Relaxed crystal structures

La2MoO6 (I-42m), relaxed in r2SCANh:
{"group": "I-42m", "cell": {"a": 4.283, "c": 16.178}, "sites": [["La", "4e", 0, 0, 0.3202], ["Mo", "2a", 0, 0, 0], ["O", "4d", 0, 0.5, 0.25], ["O", "8i", 0.2303, 0.2303, 0.066]]}

La2Ti2O7 (P21), relaxed in r2SCANh:
{"group": "P2_1", "cell": {"a": 7.766, "b": 5.553, "c": 13.051, "beta": 98.58}, "sites": [["La", "2a", 0.279, 0.25, 0.1144], ["La", "2a", 0.7735, 0.2554, 0.0978], ["La", "2a", 0.3504, 0.8027, 0.3893], ["La", "2a", 0.8524, 0.8456, 0.418], ["Ti", "2a", 0.0318, 0.7613, 0.1192], ["Ti", "2a", 0.5274, 0.7601, 0.1208], ["Ti", "2a", 0.0774, 0.2925, 0.3225], ["Ti", "2a", 0.583, 0.2968, 0.3258], ["O", "2a", 0.7766, 0.7942, 0.1071], ["O", "2a", 0.2733, 0.6861, 0.0933], ["O", "2a", 0.0326, 0.0144, 0.0173], ["O", "2a", 0.4766, 0.0153, 0.0193], ["O", "2a", 0.1021, 0.9608, 0.2259], ["O", "2a", 0.5111, 0.9547, 0.229], ["O", "2a", 0.03, 0.451, 0.1862], ["O", "2a", 0.5617, 0.4465, 0.1847], ["O", "2a", 0.0865, 0.5526, 0.4074], ["O", "2a", 0.6164, 0.5672, 0.397], ["O", "2a", 0.1216, 0.0727, 0.4301], ["O", "2a", 0.5966, 0.0827, 0.4386], ["O", "2a", 0.3273, 0.3238, 0.3081], ["O", "2a", 0.826, 0.2146, 0.3047]]}

LaNbO4 (Cmc21), relaxed in r2SCANh:
{"group": "Cmc2_1", "cell": {"a": 3.936, "b": 14.599, "c": 5.677}, "sites": [["La", "4a", 0.5, 0.3301, 0.455], ["Nb", "4a", 0, 0.4149, 0.0047], ["O", "4a", 0, 0.3381, 0.7423], ["O", "4a", 0, 0.3, 0.2127], ["O", "4a", 0, 0.4682, 0.3585], ["O", "4a", 0.5, 0.4143, 0.0476]]}

La4Ti3O12 (P31c), relaxed in r2SCANh:
{"group": "P31c", "cell": {"a": 5.571, "c": 17.743}, "sites": [["La", "2b", "1/3", "2/3", 0.002], ["La", "2b", "2/3", "1/3", 0.1231], ["La", "2a", 0, 0, 0.2694], ["La", "2b", "1/3", "2/3", 0.3989], ["Ti", "2a", 0, 0, 0.0553], ["Ti", "2b", "1/3", "2/3", 0.1905], ["Ti", "2b", "2/3", "1/3", 0.3189], ["O", "6c", 0.8991, 0.6625, 0.0091], ["O", "6c", 0.1089, 0.3404, 0.1265], ["O", "6c", 0.5662, -0.0004, 0.2484], ["O", "6c", 0.7466, 0.6463, 0.3733]]}

La4Ti3O12 (R32), relaxed in r2SCANh:
{"group": "R32", "cell": {"a": 5.553, "c": 52.665}, "sites": [["La", "3a", 0, 0, 0], ["La", "3b", 0, 0, 0.5], ["La", "6c", 0, 0, 0.2874], ["La", "6c", 0, 0, 0.4248], ["La", "6c", 0, 0, 0.2088], ["Ti", "6c", 0, 0, 0.3555], ["Ti", "6c", 0, 0, 0.0673], ["Ti", "6c", 0, 0, 0.1431], ["O", "9d", 0.5573, 0, 0], ["O", "9e", 0.5596, 0, 0.5], ["O", "18f", 0.1095, 0.3319, 0.0406], ["O", "18f", 0.8973, 0.6627, 0.0818], ["O", "18f", 0.1005, 0.3378, 0.1267]]}

La2WO6 (P31c), relaxed in r2SCANh:
{"group": "P31c", "cell": {"a": 5.706, "c": 8.45}, "sites": [["La", "2b", "1/3", "2/3", 0], ["La", "2a", 0, 0, 0.256], ["W", "2b", "2/3", "1/3", 0.096], ["O", "6c", 0.9106, 0.6618, -0.0094], ["O", "6c", 0.4355, 0.0386, 0.2338]]}

La14Ti12O45 (P312), relaxed in r2SCANh:
{"group": "P312", "cell": {"a": 9.548, "c": 11.037}, "sites": [["La", "1c", "1/3", "2/3", 0], ["La", "1e", "2/3", "1/3", 0], ["La", "6l", 0.3323, 0.0004, 0.2114], ["La", "6l", 0.3315, 0.3319, 0.4235], ["Ti", "6l", 0.3274, 0.3256, 0.102], ["Ti", "2g", 0, 0, 0.3173], ["Ti", "2h", "1/3", "2/3", 0.3142], ["Ti", "2i", "2/3", "1/3", 0.3175], ["O", "3j", 0.1846, 0.8154, 0], ["O", "3j", 0.5165, 0.4835, 0], ["O", "3j", 0.8424, 0.1576, 0], ["O", "6l", 0.1621, 0.1938, 0.21], ["O", "6l", 0.479, 0.8502, 0.1941], ["O", "6l", 0.816, 0.5144, 0.1977], ["O", "6l", 0.5123, 0.1451, 0.3916], ["O", "6l", 0.8456, 0.8136, 0.3941], ["O", "6l", 0.1815, 0.4783, 0.39]]}

La14Ti12O45 (P-3), relaxed in r2SCANh:
{"group": "P-3", "cell": {"a": 9.554, "c": 11.012}, "sites": [["La", "2d", "1/3", "2/3", 0], ["La", "6g", 0.3309, -0.001, 0.2133], ["La", "6g", 0.3328, 0.3314, 0.4216], ["Ti", "6g", 0.3274, 0.3288, 0.1028], ["Ti", "2c", 0, 0, 0.3197], ["Ti", "2d", "1/3", "2/3", 0.3192], ["Ti", "2d", "2/3", "1/3", 0.3185], ["O", "3e", 0.5, 0, 0], ["O", "6g", 0.179, 0.8303, 0.0066], ["O", "6g", 0.1638, 0.1903, 0.2106], ["O", "6g", 0.4813, 0.8484, 0.1987], ["O", "6g", 0.8171, 0.5113, 0.1973], ["O", "6g", 0.5154, 0.1431, 0.3931], ["O", "6g", 0.8482, 0.8114, 0.396], ["O", "6g", 0.184, 0.4756, 0.3933]]}

La14Ti12O45 (P1), relaxed in r2SCANh:
{"group": "P1", "cell": {"a": 9.548, "b": 9.552, "c": 11.031, "alpha": 89.94, "beta": 90.02, "gamma": 60.04}, "sites": [["La", "1a", 0, 0, 0], ["La", "1a", 0.0015, 0.33, 0.5733], ["La", "1a", 0.0017, 0.3289, 0.2111], ["La", "1a", 0.0029, 0.6645, 0.7858], ["La", "1a", 0.0038, 0.9943, 0.3645], ["La", "1a", 0.3317, 0.6653, 0.5713], ["La", "1a", 0.3332, 0.333, 0.0002], ["La", "1a", 0.334, 0.6658, 0.2064], ["La", "1a", 0.3367, 0.3283, 0.3641], ["La", "1a", 0.665, -0.0004, 0.5714], ["La", "1a", 0.6652, 0.6637, 0.3657], ["La", "1a", 0.666, 0.668, 0.001], ["La", "1a", 0.6689, 0.3326, 0.786], ["La", "1a", 0.6683, 0.9943, 0.2082], ["Ti", "1a", 0.004, 0.3262, 0.8876], ["Ti", "1a", 0.0074, 0.994, 0.6866], ["Ti", "1a", 0.3304, 0.0023, 0.1049], ["Ti", "1a", 0.3312, 0.9999, 0.4686], ["Ti", "1a", 0.3346, 0.3226, 0.6849], ["Ti", "1a", 0.3355, 0.6709, 0.8897], ["Ti", "1a", 0.6596, 0.999, 0.8901], ["Ti", "1a", 0.6611, 0.6705, 0.6831], ["Ti", "1a", 0.6633, 0.3327, 0.4676], ["Ti", "1a", 0.6643, 0.3345, 0.1045], ["Ti", "1a", 0.9969, 0.6672, 0.1053], ["Ti", "1a", 0.9978, 0.6653, 0.4687], ["O", "1a", -0.0007, 0.1493, 0.8003], ["O", "1a", 0.0024, 0.5045, 0.9757], ["O", "1a", 0.0463, 0.4706, 0.3969], ["O", "1a", 0.1297, 0.1748, 0.0079], ["O", "1a", 0.138, 0.6971, 0.9739], ["O", "1a", 0.147, 0.1469, 0.3873], ["O", "1a", 0.1552, 0.6967, 0.3962], ["O", "1a", 0.1601, 0.9779, 0.5726], ["O", "1a", 0.1685, 0.5217, 0.6024], ["O", "1a", 0.1737, 0.3304, 0.794], ["O", "1a", 0.1813, 0.7979, 0.7645], ["O", "1a", 0.1843, 0.9598, 0.1841], ["O", "1a", 0.1907, 0.511, 0.1735], ["O", "1a", 0.2979, 0.1927, 0.5741], ["O", "1a", 0.3007, 0.1845, 0.1846], ["O", "1a", 0.3432, 0.8225, 0.9891], ["O", "1a", 0.3578, 0.4746, 0.7937], ["O", "1a", 0.3729, 0.8081, 0.3936], ["O", "1a", 0.4649, 0.4997, 0.0043], ["O", "1a", 0.4825, 0.4815, 0.3846], ["O", "1a", 0.484, 0.0342, 0.9881], ["O", "1a", 0.4883, 0.0305, 0.3937], ["O", "1a", 0.4987, 0.3135, 0.5746], ["O", "1a", 0.5139, 0.8404, 0.5881], ["O", "1a", 0.5216, 0.2838, 0.1801], ["O", "1a", 0.5215, 0.8452, 0.1771], ["O", "1a", 0.5261, 0.1501, 0.7684], ["O", "1a", 0.527, 0.6364, 0.8035], ["O", "1a", 0.6284, 0.5154, 0.5858], ["O", "1a", 0.635, 0.5176, 0.1825], ["O", "1a", 0.6805, 0.1677, 0.9731], ["O", "1a", 0.6968, 0.8057, 0.7935], ["O", "1a", 0.7112, 0.1382, 0.3949], ["O", "1a", 0.802, 0.8359, 0.0062], ["O", "1a", 0.8025, 0.3701, 0.9768], ["O", "1a", 0.8122, 0.8121, 0.3889], ["O", "1a", 0.8226, 0.3647, 0.398], ["O", "1a", 0.8306, 0.183, 0.6033], ["O", "1a", 0.8389, 0.6383, 0.581], ["O", "1a", 0.8494, 0.4706, 0.7665], ["O", "1a", 0.8532, 0.6216, 0.1843], ["O", "1a", 0.856, 0.1789, 0.1745], ["O", "1a", 0.8588, 0.969, 0.8014], ["O", "1a", 0.9601, 0.8512, 0.5839], ["O", "1a", 0.9728, 0.8483, 0.1838]]}
